Relaxed structures: P63/mmc Co(0001) on R-3m B(10-11)

4 cells of Co(0001) on 1 of B(10-11), with [2-1-10] along [1-210]; the film is strained by +3.1% and −0.7% in the plane and −1.3% along its normal. The learned potential PET-MAD placed the film on the substrate, for up to three pairs of terminations. DFT then relaxed up to 6 Å on each side of the interface, with the rest of the substrate held and the rest of the film rigid, and the same atoms of each slab alone.

The interface (B48Co24), relaxed in r2SCAN+rVV10:
72
Lattice="4.896 0 0 -2.448 4.4025 0 0 0 40.32" pbc="T T F"
B 2.449 1.077 7.122
B 2.45 2.673 7.17
B -0.899 1.881 7.559
B 0.896 1.88 7.558
B 1.558 0.407 8.418
B 3.336 0.406 8.419
B -1.572 3.313 8.485
B 1.574 3.313 8.484
B 1.007 1.838 9.349
B -1.005 1.838 9.35
B 2.448 0.91 9.834
B 2.448 2.693 9.92
B 0.001 2.365 10.956
B 0 4.169 11.05
B -1.443 3.222 11.533
B 1.443 3.222 11.533
B -0.871 1.752 12.38
B 0.871 1.752 12.38
B 1.577 0.247 12.46
B 3.319 0.247 12.46
B -1.443 3.18 13.306
B 1.443 3.18 13.306
B 0 2.237 13.808
B 0 4.024 13.9
B 0 1.123 15.046
B 2.448 3.739 14.955
B 1.443 0.18 15.549
B 3.453 0.18 15.549
B -1.577 3.114 16.395
B 1.577 3.114 16.395
B -0.871 1.608 16.475
B 0.871 1.608 16.475
B 1.443 0.139 17.322
B 3.453 0.139 17.322
B 2.458 3.6 17.818
B 0.01 0.982 17.918
B 2.482 0.694 18.973
B 2.485 2.49 19.052
B 1.037 1.542 19.526
B 3.913 1.543 19.574
B 1.615 0.076 20.406
B 3.342 0.086 20.434
B -1.542 2.976 20.478
B 1.607 2.986 20.458
B 0.968 1.52 21.253
B 3.987 1.522 21.378
B 2.434 0.619 21.876
B 2.44 2.418 21.912
Co 0.819 1.495 23.351
Co -0.4 3.666 23.488
Co 2.02 3.721 23.512
Co 3.317 1.49 23.582
Co 2.126 0.682 25.44
Co 0.895 2.871 25.406
Co -0.292 0.721 25.451
Co -1.574 2.919 25.465
Co 0.93 1.522 27.467
Co 3.366 1.514 27.468
Co -0.298 3.712 27.457
Co 2.136 3.721 27.46
Co -0.296 0.737 29.424
Co 2.152 0.737 29.424
Co -1.52 2.938 29.424
Co 0.928 2.938 29.424
Co 0.928 1.471 31.4
Co 3.376 1.471 31.4
Co -0.296 3.672 31.4
Co 2.152 3.672 31.4
Co -0.296 0.737 33.376
Co 2.152 0.737 33.376
Co -1.52 2.938 33.376
Co 0.928 2.938 33.376

The strained slab of P63/mmc Co(0001) alone (Co24), relaxed in r2SCAN+rVV10:
24
Lattice="4.896 0 0 -2.448 4.4025 0 0 0 23.04" pbc="T T F"
Co 1.104 1.494 6.599
Co 3.552 1.494 6.599
Co -0.12 3.695 6.599
Co 2.328 3.695 6.599
Co -0.11 0.717 8.508
Co 2.338 0.717 8.508
Co -1.334 2.918 8.508
Co 1.114 2.918 8.508
Co 1.093 1.523 10.554
Co 3.541 1.523 10.554
Co -0.131 3.725 10.554
Co 2.317 3.725 10.554
Co -0.123 0.748 12.508
Co 2.325 0.748 12.508
Co -1.347 2.949 12.508
Co 1.101 2.949 12.508
Co 1.101 1.482 14.484
Co 3.549 1.482 14.484
Co -0.123 3.683 14.484
Co 2.325 3.683 14.484
Co -0.123 0.748 16.459
Co 2.325 0.748 16.459
Co -1.347 2.949 16.459
Co 1.101 2.949 16.459
